Relaxed structures from a DFT study of an adlayer of CH on Mo/Si-terminated tetragonal MoSi2(110)

They can include metastable forms and reference structures, such as a clean host or a free molecule. Learned potentials proposed many of the starting structures, and made any amorphous part.

A slab (C8H8Mo28Si56), relaxed in rev-vdW-DF2 with the first 42 atoms held:
100
Lattice="12.0174 0 0 -6.0044 10.4182 0 0 0 22.5" pbc="T T F"
Si 10.746 0.245 6
Mo 8.155 0.744 6
Si 5.564 1.243 6
Si 3.021 1.733 6
Mo 0.43 2.232 6
Si 9.857 2.732 6
Si 7.314 3.222 6
Mo 4.723 3.721 6
Si 2.132 4.22 6
Si -0.411 4.71 6
Mo -3.002 5.209 6
Si 6.424 5.708 6
Si 3.881 6.198 6
Mo 1.29 6.697 6
Si -1.301 7.197 6
Si -3.844 7.686 6
Mo 5.583 8.186 6
Si 2.992 8.685 6
Si 0.449 9.175 6
Mo -2.142 9.674 6
Si -4.733 10.173 6
Mo 0 0 8.274
Si 9.426 0.499 8.274
Si 6.884 0.989 8.274
Mo 4.293 1.488 8.274
Si 1.702 1.988 8.274
Si -0.841 2.477 8.274
Mo 8.585 2.977 8.274
Si 5.994 3.476 8.274
Si 3.451 3.966 8.274
Mo 0.86 4.465 8.274
Si -1.731 4.964 8.274
Si 7.744 5.454 8.274
Mo 5.153 5.953 8.274
Si 2.562 6.452 8.274
Si 0.019 6.942 8.274
Mo -2.572 7.441 8.274
Si 6.854 7.941 8.274
Si 4.312 8.431 8.274
Mo 1.721 8.93 8.274
Si -0.871 9.429 8.274
Si -3.413 9.919 8.274
Si 10.748 0.249 10.544
Mo 8.151 0.739 10.54
Si 5.602 1.264 10.486
Si 3.005 1.753 10.485
Mo 0.43 2.218 10.545
Si 2.119 4.225 10.522
Si -0.425 4.698 10.523
Mo -3.002 5.224 10.528
Si 6.411 5.712 10.544
Mo 1.289 6.697 10.528
Mo 5.584 8.192 10.526
Si 9.845 2.737 10.556
Si 7.335 3.234 10.555
Mo 4.72 3.693 10.557
Si 3.864 6.205 10.585
Si -1.291 7.197 10.598
Si -3.853 7.688 10.598
Si 3.006 8.677 10.598
Si 0.467 9.158 10.561
Mo -2.126 9.72 10.566
Si -4.737 10.159 10.555
Mo 0.055 0.051 12.702
Mo 8.583 2.981 12.711
Mo 0.835 4.401 12.662
Mo 5.099 5.918 12.7
Mo -2.592 7.36 12.719
Mo 1.743 9.016 12.719
Si -0.746 9.573 12.732
Si -3.41 10.074 12.742
Si 6.894 1.059 12.83
Si 1.748 2.032 12.819
Si 3.344 3.999 12.832
Si -1.684 4.917 12.841
Si 2.446 6.28 12.839
Si -0.026 6.722 12.836
Si 6.794 7.742 12.834
Si 4.374 8.629 12.811
Si 9.528 0.509 12.87
Mo 4.305 1.471 12.877
Si -0.925 2.465 12.868
Si 6.09 3.541 12.854
Si 7.661 5.459 12.857
C 3.391 7.473 13.845
C -0.435 8.181 13.868
C -4.248 8.914 13.866
C 8.18 0.721 14.106
C 0.43 2.219 14.094
C 4.689 3.676 14.051
C -2.998 5.26 14.089
C 4.107 0.448 14.408
H 3.424 7.47 14.938
H -0.428 8.203 14.96
H -4.263 8.942 14.959
H 4.666 3.614 15.141
H 8.171 0.73 15.198
H 0.443 2.22 15.185
H -2.989 5.256 15.181
H -2.012 10.254 15.311

A slab (C8H8Mo28Si56), relaxed in rev-vdW-DF2 with the first 42 atoms held:
100
Lattice="12.0174 0 0 -6.0044 10.4182 0 0 0 22.5" pbc="T T F"
Si 10.746 0.245 6
Mo 8.155 0.744 6
Si 5.564 1.243 6
Si 3.021 1.733 6
Mo 0.43 2.232 6
Si 9.857 2.732 6
Si 7.314 3.222 6
Mo 4.723 3.721 6
Si 2.132 4.22 6
Si -0.411 4.71 6
Mo -3.002 5.209 6
Si 6.424 5.708 6
Si 3.881 6.198 6
Mo 1.29 6.697 6
Si -1.301 7.197 6
Si -3.844 7.686 6
Mo 5.583 8.186 6
Si 2.992 8.685 6
Si 0.449 9.175 6
Mo -2.142 9.674 6
Si -4.733 10.173 6
Mo 0 0 8.274
Si 9.426 0.499 8.274
Si 6.884 0.989 8.274
Mo 4.293 1.488 8.274
Si 1.702 1.988 8.274
Si -0.841 2.477 8.274
Mo 8.585 2.977 8.274
Si 5.994 3.476 8.274
Si 3.451 3.966 8.274
Mo 0.86 4.465 8.274
Si -1.731 4.964 8.274
Si 7.744 5.454 8.274
Mo 5.153 5.953 8.274
Si 2.562 6.452 8.274
Si 0.019 6.942 8.274
Mo -2.572 7.441 8.274
Si 6.854 7.941 8.274
Si 4.312 8.431 8.274
Mo 1.721 8.93 8.274
Si -0.871 9.429 8.274
Si -3.413 9.919 8.274
Si 10.726 0.242 10.516
Mo 8.148 0.763 10.533
Si 5.554 1.252 10.549
Mo 0.424 2.235 10.536
Mo -2.986 5.215 10.512
Si 6.479 5.693 10.525
Si -1.29 7.219 10.515
Si -3.828 7.702 10.512
Mo 5.573 8.172 10.541
Si 2.973 8.69 10.545
Si 0.463 9.18 10.549
Mo -2.139 9.694 10.527
Si -4.744 10.168 10.515
Si 2.999 1.744 10.59
Si 9.861 2.741 10.588
Si 7.31 3.232 10.591
Mo 4.716 3.743 10.562
Si 2.128 4.219 10.613
Si -0.424 4.703 10.597
Si 3.892 6.2 10.557
Mo 1.302 6.678 10.571
Mo 4.237 1.443 12.727
Mo 8.57 2.915 12.716
Mo 0.834 4.527 12.737
Mo 5.274 6.096 12.705
Mo -2.549 7.52 12.658
Mo 1.716 8.918 12.717
Mo 5.97 10.335 12.655
Si 9.446 0.462 12.843
Si 1.547 1.74 12.824
Si -0.905 2.249 12.812
Si 5.975 3.245 12.797
Si 3.441 4.009 12.845
Si -1.726 5.163 12.82
Si 7.837 5.652 12.788
Si -0.088 6.987 12.828
Si 6.976 7.96 12.816
Si 4.232 8.502 12.823
Si -0.806 9.462 12.818
Si -3.509 9.904 12.811
Si 6.795 0.973 12.87
Si 2.526 6.504 12.975
C -1.272 3.714 13.848
C 6.819 4.514 13.815
C 2.436 2.873 13.886
C 3.824 5.474 13.979
C 5.598 8.178 14.03
C 8.152 0.811 14.107
C -2.158 9.73 14.055
C 1.17 6.939 14.152
H -1.277 3.697 14.942
H 6.806 4.537 14.909
H 2.453 2.893 14.978
H 3.539 5.346 15.031
H 5.612 8.17 15.124
H -2.172 9.72 15.147
H 8.16 0.806 15.199
H 1.144 6.935 15.244

A slab (C8H8Mo28Si56), relaxed in rev-vdW-DF2 with the first 42 atoms held:
100
Lattice="12.0174 0 0 -6.0044 10.4182 0 0 0 22.5" pbc="T T F"
Si 10.746 0.245 6
Mo 8.155 0.744 6
Si 5.564 1.243 6
Si 3.021 1.733 6
Mo 0.43 2.232 6
Si 9.857 2.732 6
Si 7.314 3.222 6
Mo 4.723 3.721 6
Si 2.132 4.22 6
Si -0.411 4.71 6
Mo -3.002 5.209 6
Si 6.424 5.708 6
Si 3.881 6.198 6
Mo 1.29 6.697 6
Si -1.301 7.197 6
Si -3.844 7.686 6
Mo 5.583 8.186 6
Si 2.992 8.685 6
Si 0.449 9.175 6
Mo -2.142 9.674 6
Si -4.733 10.173 6
Mo 0 0 8.274
Si 9.426 0.499 8.274
Si 6.884 0.989 8.274
Mo 4.293 1.488 8.274
Si 1.702 1.988 8.274
Si -0.841 2.477 8.274
Mo 8.585 2.977 8.274
Si 5.994 3.476 8.274
Si 3.451 3.966 8.274
Mo 0.86 4.465 8.274
Si -1.731 4.964 8.274
Si 7.744 5.454 8.274
Mo 5.153 5.953 8.274
Si 2.562 6.452 8.274
Si 0.019 6.942 8.274
Mo -2.572 7.441 8.274
Si 6.854 7.941 8.274
Si 4.312 8.431 8.274
Mo 1.721 8.93 8.274
Si -0.871 9.429 8.274
Si -3.413 9.919 8.274
Si 10.737 0.236 10.543
Mo 0.442 2.225 10.52
Si 7.325 3.241 10.52
Mo 4.729 3.709 10.539
Si 2.137 4.234 10.537
Si 6.401 5.721 10.528
Si 3.88 6.204 10.545
Si -1.304 7.201 10.513
Si -3.854 7.68 10.514
Mo 5.568 8.199 10.525
Mo -2.14 9.677 10.528
Mo 8.156 0.778 10.561
Si 5.572 1.244 10.582
Si 3.024 1.728 10.582
Si 9.873 2.737 10.579
Si -0.405 4.71 10.565
Mo -2.99 5.201 10.555
Mo 1.288 6.711 10.556
Si 2.966 8.7 10.567
Si 0.442 9.197 10.595
Si -4.715 10.169 10.57
Mo 4.321 1.562 12.719
Si -0.754 2.166 12.728
Mo 0.857 4.519 12.703
Mo 5.134 5.945 12.686
Mo -2.617 7.396 12.658
Mo 6.013 10.297 12.69
Si 1.799 2.192 12.78
Mo 8.672 3.04 12.81
Si 6.029 3.492 12.808
Si 7.597 5.488 12.807
Si -0.078 6.963 12.808
Si 6.885 7.86 12.805
Si 4.215 8.398 12.837
Mo 1.671 8.902 12.757
Si -1.034 9.251 12.825
Si -3.456 9.706 12.817
Si 9.472 0.386 12.923
Si 6.973 1.14 12.853
Si 3.384 4.034 12.863
Si -1.748 5.077 12.887
Si 2.61 6.439 12.865
C 5.9 0.016 13.842
C 2.147 0.74 13.844
C -1.046 3.587 13.771
C 4.712 3.698 14.094
C 8.854 5.373 14.096
C 1.242 6.753 14.074
C 5.578 8.197 14.065
C 8.511 1.478 14.16
H 2.127 0.752 14.937
H -1.199 3.555 14.854
H -0.037 10.36 14.932
H 8.367 1.249 15.223
H 4.735 3.709 15.185
H 8.85 5.332 15.187
H 1.209 6.777 15.166
H 5.607 8.192 15.157

A slab (C10H10Mo28Si56), relaxed in rev-vdW-DF2 with the first 42 atoms held:
104
Lattice="12.0174 0 0 -6.0044 10.4182 0 0 0 22.5" pbc="T T F"
Si 10.746 0.245 6
Mo 8.155 0.744 6
Si 5.564 1.243 6
Si 3.021 1.733 6
Mo 0.43 2.232 6
Si 9.857 2.732 6
Si 7.314 3.222 6
Mo 4.723 3.721 6
Si 2.132 4.22 6
Si -0.411 4.71 6
Mo -3.002 5.209 6
Si 6.424 5.708 6
Si 3.881 6.198 6
Mo 1.29 6.697 6
Si -1.301 7.197 6
Si -3.844 7.686 6
Mo 5.583 8.186 6
Si 2.992 8.685 6
Si 0.449 9.175 6
Mo -2.142 9.674 6
Si -4.733 10.173 6
Mo 0 0 8.274
Si 9.426 0.499 8.274
Si 6.884 0.989 8.274
Mo 4.293 1.488 8.274
Si 1.702 1.988 8.274
Si -0.841 2.477 8.274
Mo 8.585 2.977 8.274
Si 5.994 3.476 8.274
Si 3.451 3.966 8.274
Mo 0.86 4.465 8.274
Si -1.731 4.964 8.274
Si 7.744 5.454 8.274
Mo 5.153 5.953 8.274
Si 2.562 6.452 8.274
Si 0.019 6.942 8.274
Mo -2.572 7.441 8.274
Si 6.854 7.941 8.274
Si 4.312 8.431 8.274
Mo 1.721 8.93 8.274
Si -0.871 9.429 8.274
Si -3.413 9.919 8.274
Mo 8.124 0.727 10.49
Si 5.578 1.249 10.479
Si 3.026 1.728 10.493
Mo 0.425 2.198 10.54
Si 7.332 3.218 10.543
Mo 4.728 3.741 10.532
Si 2.115 4.207 10.48
Si -0.432 4.679 10.496
Si 3.847 6.226 10.534
Mo -2.128 9.665 10.506
Si -4.688 10.134 10.533
Si 10.724 0.23 10.643
Si 9.82 2.68 10.562
Mo 9.006 5.208 10.565
Si 6.417 5.71 10.562
Mo 1.271 6.683 10.562
Si -1.29 7.2 10.578
Si -3.831 7.676 10.617
Mo 5.6 8.18 10.612
Si 2.983 8.706 10.623
Si 0.443 9.166 10.587
Mo 4.32 1.581 12.618
Mo 0.148 0.096 12.738
Si 6.837 1.054 12.741
Mo 8.571 2.968 12.743
Si 3.359 3.9 12.715
Mo 0.834 4.345 12.691
Mo 4.99 5.753 12.73
Mo -2.517 7.38 12.736
Si -3.294 10.173 12.75
Si 1.814 2.005 12.827
Si -0.929 2.426 12.811
Si 6.073 3.404 12.806
Si -1.685 4.912 12.775
Si 2.451 6.309 12.823
Mo 1.692 9.042 12.76
Si -0.86 9.704 12.771
Si 0.021 6.81 12.875
Si 6.943 7.829 12.874
Si 4.261 8.631 12.871
Si 7.774 5.408 13.057
Si 9.521 0.482 13.38
C -0.501 8.284 13.838
C 3.661 7.202 13.874
C -4.095 9.013 13.861
C 0.441 2.186 14.045
C 4.691 3.692 14.001
C 6.452 6.439 14.011
C 1.058 5.752 14.129
C 7.897 0.693 14.181
C 9.155 4.924 14.178
C 4.8 9.884 14.226
H -0.464 8.32 14.931
H 3.609 7.261 14.965
H -4.089 9.025 14.955
H 0.439 2.19 15.138
H 4.648 3.687 15.093
H 6.586 6.5 15.099
H 1.129 5.949 15.204
H 7.686 0.711 15.254
H -2.792 4.926 15.267
H 4.994 9.58 15.26

A slab (C10H10Mo28Si56), relaxed in rev-vdW-DF2 with the first 42 atoms held:
104
Lattice="12.0174 0 0 -6.0044 10.4182 0 0 0 22.5" pbc="T T F"
Si 10.746 0.245 6
Mo 8.155 0.744 6
Si 5.564 1.243 6
Si 3.021 1.733 6
Mo 0.43 2.232 6
Si 9.857 2.732 6
Si 7.314 3.222 6
Mo 4.723 3.721 6
Si 2.132 4.22 6
Si -0.411 4.71 6
Mo -3.002 5.209 6
Si 6.424 5.708 6
Si 3.881 6.198 6
Mo 1.29 6.697 6
Si -1.301 7.197 6
Si -3.844 7.686 6
Mo 5.583 8.186 6
Si 2.992 8.685 6
Si 0.449 9.175 6
Mo -2.142 9.674 6
Si -4.733 10.173 6
Mo 0 0 8.274
Si 9.426 0.499 8.274
Si 6.884 0.989 8.274
Mo 4.293 1.488 8.274
Si 1.702 1.988 8.274
Si -0.841 2.477 8.274
Mo 8.585 2.977 8.274
Si 5.994 3.476 8.274
Si 3.451 3.966 8.274
Mo 0.86 4.465 8.274
Si -1.731 4.964 8.274
Si 7.744 5.454 8.274
Mo 5.153 5.953 8.274
Si 2.562 6.452 8.274
Si 0.019 6.942 8.274
Mo -2.572 7.441 8.274
Si 6.854 7.941 8.274
Si 4.312 8.431 8.274
Mo 1.721 8.93 8.274
Si -0.871 9.429 8.274
Si -3.413 9.919 8.274
Si 10.696 0.221 10.474
Mo 8.154 0.755 10.543
Si 6.46 5.689 10.519
Mo 1.262 6.705 10.486
Si -1.286 7.216 10.481
Si -3.83 7.686 10.487
Mo 5.598 8.22 10.548
Si -4.715 10.168 10.468
Si 5.56 1.255 10.55
Si 3.024 1.78 10.557
Mo 0.41 2.189 10.562
Si 9.839 2.752 10.559
Si 7.306 3.232 10.596
Mo 4.718 3.742 10.568
Si 2.148 4.267 10.643
Si -0.4 4.717 10.581
Mo -2.978 5.221 10.552
Si 2.952 8.655 10.573
Si 0.461 9.189 10.553
Mo -2.146 9.696 10.555
Si 3.874 6.207 10.658
Mo 4.222 1.432 12.707
Si 1.666 1.769 12.701
Si -0.979 2.283 12.706
Mo 8.565 2.891 12.73
Mo 5.346 6.068 12.708
Si 0.017 7 12.697
Mo -2.543 7.543 12.697
Mo 1.697 8.927 12.739
Si 9.399 0.419 12.832
Si 5.949 3.229 12.783
Mo 0.867 4.585 12.755
Si 7.847 5.557 12.825
Si 6.928 7.966 12.753
Si 4.171 8.33 12.835
Si -3.465 9.888 12.83
Si 6.78 0.958 12.9
Si -1.714 5.1 12.86
Si -0.796 9.461 12.874
Mo 5.979 10.406 12.863
Si 3.455 4.103 12.988
Si 2.668 6.404 13.445
C 6.826 4.423 13.845
C 2.401 2.89 13.881
C -1.097 3.678 13.858
C 5.591 8.268 14.014
C 8.151 0.833 14.125
C -2.77 6.159 14.126
C -2.146 9.729 14.102
C 3.961 5.395 14.233
C 1.052 6.768 14.19
C 0.126 0.943 14.431
H -1.16 3.647 14.948
H 6.828 4.415 14.939
H 2.401 2.857 14.973
H 5.631 8.296 15.106
H 8.171 0.837 15.216
H -2.833 5.927 15.195
H 0.788 6.827 15.249
H -2.159 9.691 15.193
H 0.237 1.532 15.35
H 4.283 5.172 15.255

A slab (C10H10Mo28Si56), relaxed in rev-vdW-DF2 with the first 42 atoms held:
104
Lattice="12.0174 0 0 -6.0044 10.4182 0 0 0 22.5" pbc="T T F"
Si 10.746 0.245 6
Mo 8.155 0.744 6
Si 5.564 1.243 6
Si 3.021 1.733 6
Mo 0.43 2.232 6
Si 9.857 2.732 6
Si 7.314 3.222 6
Mo 4.723 3.721 6
Si 2.132 4.22 6
Si -0.411 4.71 6
Mo -3.002 5.209 6
Si 6.424 5.708 6
Si 3.881 6.198 6
Mo 1.29 6.697 6
Si -1.301 7.197 6
Si -3.844 7.686 6
Mo 5.583 8.186 6
Si 2.992 8.685 6
Si 0.449 9.175 6
Mo -2.142 9.674 6
Si -4.733 10.173 6
Mo 0 0 8.274
Si 9.426 0.499 8.274
Si 6.884 0.989 8.274
Mo 4.293 1.488 8.274
Si 1.702 1.988 8.274
Si -0.841 2.477 8.274
Mo 8.585 2.977 8.274
Si 5.994 3.476 8.274
Si 3.451 3.966 8.274
Mo 0.86 4.465 8.274
Si -1.731 4.964 8.274
Si 7.744 5.454 8.274
Mo 5.153 5.953 8.274
Si 2.562 6.452 8.274
Si 0.019 6.942 8.274
Mo -2.572 7.441 8.274
Si 6.854 7.941 8.274
Si 4.312 8.431 8.274
Mo 1.721 8.93 8.274
Si -0.871 9.429 8.274
Si -3.413 9.919 8.274
Si 10.73 0.229 10.513
Mo 8.153 0.744 10.533
Mo -2.977 5.249 10.539
Si 6.442 5.673 10.505
Mo 1.254 6.694 10.504
Si -1.265 7.221 10.45
Si -3.857 7.695 10.46
Mo 5.585 8.163 10.544
Si -4.739 10.176 10.486
Si 5.554 1.252 10.552
Si 3.013 1.755 10.576
Mo 0.421 2.225 10.584
Si 9.862 2.73 10.591
Si 7.312 3.221 10.593
Mo 4.722 3.74 10.57
Si -0.39 4.694 10.56
Si 3.858 6.198 10.643
Si 2.959 8.65 10.565
Si 0.469 9.185 10.554
Mo -2.148 9.653 10.554
Si 2.14 4.248 10.651
Mo 4.227 1.434 12.719
Mo 8.576 2.892 12.722
Si -1.637 5.181 12.688
Si 7.756 5.598 12.695
Mo 5.315 6.082 12.708
Si 0.001 7.044 12.734
Mo 1.699 8.92 12.737
Mo 5.992 10.291 12.687
Si 9.416 0.452 12.787
Si 5.981 3.242 12.806
Mo 0.844 4.59 12.765
Mo -2.572 7.461 12.83
Si 6.928 7.99 12.79
Si 4.201 8.394 12.849
Si -3.471 9.911 12.754
Si 6.798 0.974 12.892
Si 1.551 1.827 12.859
Si -0.882 2.347 12.923
Si 3.461 4.123 12.924
Si -0.781 9.489 12.852
Si 2.654 6.432 13.376
C 6.912 4.449 13.837
C 2.657 2.798 13.905
C -1.426 3.832 13.859
C -2.18 9.625 14.048
C 8.165 0.764 14.111
C 0.112 1.286 14.146
C 5.592 8.199 14.052
C 3.938 5.423 14.197
C 1.051 6.707 14.188
C -2.773 6.44 14.365
H -1.371 3.878 14.949
H 6.904 4.488 14.929
H 2.607 2.863 14.995
H 5.617 8.196 15.144
H -2.221 9.555 15.137
H 8.202 0.754 15.202
H 0.209 1.42 15.229
H 4.187 5.188 15.237
H -2.893 5.844 15.278
H 0.833 6.746 15.259

A slab (C11H11Mo28Si56), relaxed in rev-vdW-DF2 with the first 42 atoms held:
106
Lattice="12.0174 0 0 -6.0044 10.4182 0 0 0 22.5" pbc="T T F"
Si 10.746 0.245 6
Mo 8.155 0.744 6
Si 5.564 1.243 6
Si 3.021 1.733 6
Mo 0.43 2.232 6
Si 9.857 2.732 6
Si 7.314 3.222 6
Mo 4.723 3.721 6
Si 2.132 4.22 6
Si -0.411 4.71 6
Mo -3.002 5.209 6
Si 6.424 5.708 6
Si 3.881 6.198 6
Mo 1.29 6.697 6
Si -1.301 7.197 6
Si -3.844 7.686 6
Mo 5.583 8.186 6
Si 2.992 8.685 6
Si 0.449 9.175 6
Mo -2.142 9.674 6
Si -4.733 10.173 6
Mo 0 0 8.274
Si 9.426 0.499 8.274
Si 6.884 0.989 8.274
Mo 4.293 1.488 8.274
Si 1.702 1.988 8.274
Si -0.841 2.477 8.274
Mo 8.585 2.977 8.274
Si 5.994 3.476 8.274
Si 3.451 3.966 8.274
Mo 0.86 4.465 8.274
Si -1.731 4.964 8.274
Si 7.744 5.454 8.274
Mo 5.153 5.953 8.274
Si 2.562 6.452 8.274
Si 0.019 6.942 8.274
Mo -2.572 7.441 8.274
Si 6.854 7.941 8.274
Si 4.312 8.431 8.274
Mo 1.721 8.93 8.274
Si -0.871 9.429 8.274
Si -3.413 9.919 8.274
Si 3.861 6.227 10.439
Si 10.734 0.264 10.472
Mo 8.147 0.752 10.523
Si 7.328 3.207 10.533
Mo 8.994 5.194 10.484
Si 6.493 5.72 10.473
Si -3.814 7.684 10.536
Mo 5.585 8.146 10.532
Si 2.985 8.7 10.513
Si 0.458 9.175 10.515
Si 5.572 1.256 10.571
Si 3.011 1.736 10.601
Mo 0.445 2.22 10.601
Si 9.859 2.762 10.623
Mo 4.721 3.789 10.553
Si 2.083 4.225 10.591
Mo 1.292 6.696 10.556
Si -1.304 7.154 10.566
Mo -2.134 9.682 10.556
Si -4.732 10.155 10.558
Si -0.444 4.691 10.702
Si 6.093 3.761 12.635
Si 9.544 0.42 12.739
Mo 4.31 1.442 12.699
Si 3.468 4.243 12.693
Mo -2.542 7.542 12.714
Mo 1.774 8.925 12.668
Mo 5.965 10.31 12.7
Mo 8.464 2.885 12.792
Mo 5.179 6.018 12.825
Si 2.681 6.564 12.779
Si 0.085 7.027 12.827
Si 7.014 7.852 12.779
Si 4.272 8.48 12.775
Si -0.74 9.458 12.77
Si 6.911 0.86 12.9
Si 1.769 1.899 12.871
Si -0.898 2.393 12.862
Mo 0.906 4.604 12.877
Si 7.984 5.477 13
Si -3.378 9.931 13.008
C -1.241 6.022 13.69
C 6.184 2.358 13.751
C 2.707 3.125 13.858
C 5.657 8.175 13.985
C 1.281 0.52 14.068
C 8.358 0.608 14.078
C 1.467 6.83 14.089
C -1.973 9.537 14.125
Si -1.83 4.356 14.174
C -0.307 3.366 14.355
C 4.999 5.038 14.379
C 8.436 4.386 14.504
H -0.909 6.349 14.707
H 6.312 2.429 14.836
H 2.695 3.143 14.95
H 1.613 0.544 15.112
H 5.66 8.149 15.078
H 8.417 0.626 15.168
H 0.142 2.893 15.233
H 1.481 6.855 15.181
H -1.909 9.509 15.215
H 7.772 4.191 15.349
H 4.885 4.441 15.291

A slab (C11H11Mo28Si56), relaxed in rev-vdW-DF2 with the first 42 atoms held:
106
Lattice="12.0174 0 0 -6.0044 10.4182 0 0 0 22.5" pbc="T T F"
Si 10.746 0.245 6
Mo 8.155 0.744 6
Si 5.564 1.243 6
Si 3.021 1.733 6
Mo 0.43 2.232 6
Si 9.857 2.732 6
Si 7.314 3.222 6
Mo 4.723 3.721 6
Si 2.132 4.22 6
Si -0.411 4.71 6
Mo -3.002 5.209 6
Si 6.424 5.708 6
Si 3.881 6.198 6
Mo 1.29 6.697 6
Si -1.301 7.197 6
Si -3.844 7.686 6
Mo 5.583 8.186 6
Si 2.992 8.685 6
Si 0.449 9.175 6
Mo -2.142 9.674 6
Si -4.733 10.173 6
Mo 0 0 8.274
Si 9.426 0.499 8.274
Si 6.884 0.989 8.274
Mo 4.293 1.488 8.274
Si 1.702 1.988 8.274
Si -0.841 2.477 8.274
Mo 8.585 2.977 8.274
Si 5.994 3.476 8.274
Si 3.451 3.966 8.274
Mo 0.86 4.465 8.274
Si -1.731 4.964 8.274
Si 7.744 5.454 8.274
Mo 5.153 5.953 8.274
Si 2.562 6.452 8.274
Si 0.019 6.942 8.274
Mo -2.572 7.441 8.274
Si 6.854 7.941 8.274
Si 4.312 8.431 8.274
Mo 1.721 8.93 8.274
Si -0.871 9.429 8.274
Si -3.413 9.919 8.274
Si 10.72 0.27 10.474
Mo 8.154 0.721 10.541
Si 7.327 3.195 10.545
Mo 4.733 3.772 10.535
Si 2.108 4.212 10.533
Mo 8.989 5.207 10.505
Si 6.485 5.721 10.481
Si 3.862 6.217 10.453
Mo 1.313 6.681 10.504
Si -3.818 7.677 10.534
Si 2.973 8.681 10.532
Si 0.449 9.13 10.542
Mo -2.144 9.673 10.541
Si -4.712 10.162 10.475
Si 5.576 1.24 10.575
Si 3.028 1.753 10.554
Mo 0.416 2.189 10.596
Si -1.298 7.161 10.613
Mo 5.591 8.195 10.574
Si 9.841 2.77 10.652
Si -0.46 4.737 10.76
Si 6.062 3.735 12.639
Mo 4.265 1.413 12.688
Si 1.737 1.84 12.738
Si 3.448 4.152 12.716
Si 2.63 6.508 12.741
Mo 1.728 8.864 12.698
Si 9.489 0.387 12.771
Mo 8.414 2.819 12.805
Mo 1.003 4.57 12.753
Mo 5.166 6 12.803
Mo -2.547 7.568 12.799
Si 6.993 7.904 12.815
Si 4.242 8.443 12.801
Si -0.765 9.459 12.799
Si -3.442 9.905 12.806
Mo 0.004 0.042 12.858
Si 6.868 0.853 12.925
Si 7.962 5.466 12.944
Si -0.962 2.545 12.971
Si -0.079 6.802 13.067
C 6.136 2.357 13.782
C 2.685 2.939 13.861
C 5.624 8.206 14.008
C 8.3 0.589 14.108
C 1.432 6.786 14.111
C -2.09 9.733 14.054
C -0.456 3.759 14.285
C 8.47 4.375 14.397
C 4.94 5.003 14.352
C 0.226 0.911 14.464
Si -1.835 4.921 14.535
C -1.57 6.725 14.455
H 6.257 2.427 14.867
H 2.684 2.953 14.954
H 0.211 3.54 15.129
H 5.616 8.206 15.102
H -2.09 9.691 15.146
H 8.363 0.616 15.198
H 1.527 6.748 15.199
H 7.802 4.236 15.258
H 4.821 4.415 15.269
H -1.252 7.341 15.308
H 0.38 1.386 15.439

A slab (C11H11Mo28Si56), relaxed in rev-vdW-DF2 with the first 42 atoms held:
106
Lattice="12.0174 0 0 -6.0044 10.4182 0 0 0 22.5" pbc="T T F"
Si 10.746 0.245 6
Mo 8.155 0.744 6
Si 5.564 1.243 6
Si 3.021 1.733 6
Mo 0.43 2.232 6
Si 9.857 2.732 6
Si 7.314 3.222 6
Mo 4.723 3.721 6
Si 2.132 4.22 6
Si -0.411 4.71 6
Mo -3.002 5.209 6
Si 6.424 5.708 6
Si 3.881 6.198 6
Mo 1.29 6.697 6
Si -1.301 7.197 6
Si -3.844 7.686 6
Mo 5.583 8.186 6
Si 2.992 8.685 6
Si 0.449 9.175 6
Mo -2.142 9.674 6
Si -4.733 10.173 6
Mo 0 0 8.274
Si 9.426 0.499 8.274
Si 6.884 0.989 8.274
Mo 4.293 1.488 8.274
Si 1.702 1.988 8.274
Si -0.841 2.477 8.274
Mo 8.585 2.977 8.274
Si 5.994 3.476 8.274
Si 3.451 3.966 8.274
Mo 0.86 4.465 8.274
Si -1.731 4.964 8.274
Si 7.744 5.454 8.274
Mo 5.153 5.953 8.274
Si 2.562 6.452 8.274
Si 0.019 6.942 8.274
Mo -2.572 7.441 8.274
Si 6.854 7.941 8.274
Si 4.312 8.431 8.274
Mo 1.721 8.93 8.274
Si -0.871 9.429 8.274
Si -3.413 9.919 8.274
Si 5.61 1.276 10.449
Mo 8.126 0.745 10.507
Si 3.006 1.74 10.453
Mo 0.439 2.197 10.547
Mo 4.707 3.703 10.543
Si 2.121 4.221 10.474
Si -0.426 4.685 10.486
Mo -2.972 5.194 10.49
Si 3.844 6.236 10.524
Mo -2.111 9.713 10.537
Si -4.712 10.112 10.512
Si 9.83 2.692 10.566
Si 7.351 3.256 10.571
Mo 1.263 6.692 10.555
Si -1.305 7.189 10.582
Si -3.85 7.64 10.635
Mo 5.586 8.181 10.617
Si 2.993 8.711 10.632
Si 0.466 9.162 10.553
Si 10.727 0.237 10.654
Si 6.435 5.707 10.659
Mo 0.175 0.121 12.725
Si 6.882 1.091 12.737
Si 3.373 3.934 12.738
Mo 0.836 4.333 12.678
Si -1.731 4.904 12.705
Mo 4.951 5.831 12.72
Si -0.769 9.649 12.68
Si -3.372 10.124 12.662
Mo 4.317 1.522 12.82
Si 1.783 2.036 12.79
Si -0.94 2.426 12.839
Mo 8.59 2.971 12.769
Si 6.123 3.578 12.82
Si 2.426 6.285 12.787
Mo -2.562 7.332 12.75
Mo 1.698 9.046 12.754
Si -0.009 6.801 12.881
Si 4.27 8.626 12.895
Si 6.902 7.76 12.96
Si 9.511 0.497 13.409
Si 7.645 5.479 13.464
C -0.548 8.28 13.832
C 3.448 7.308 13.874
C -4.11 9.008 13.857
C 0.446 2.235 14.05
C 4.708 3.653 14.005
C 0.97 5.725 14.122
C 7.896 0.729 14.21
C -2.745 5.159 14.206
C 6.35 6.506 14.235
C 4.802 9.889 14.203
C 4.16 0.54 14.381
H -0.494 8.313 14.923
H -4.104 9.055 14.949
H 3.416 7.34 14.966
H 0.463 2.24 15.142
H 4.674 3.622 15.097
H 1.078 5.915 15.196
H 5.024 9.618 15.241
H 7.663 0.756 15.277
H -2.479 5.112 15.265
H 6.057 6.756 15.26
H -1.957 10.372 15.3
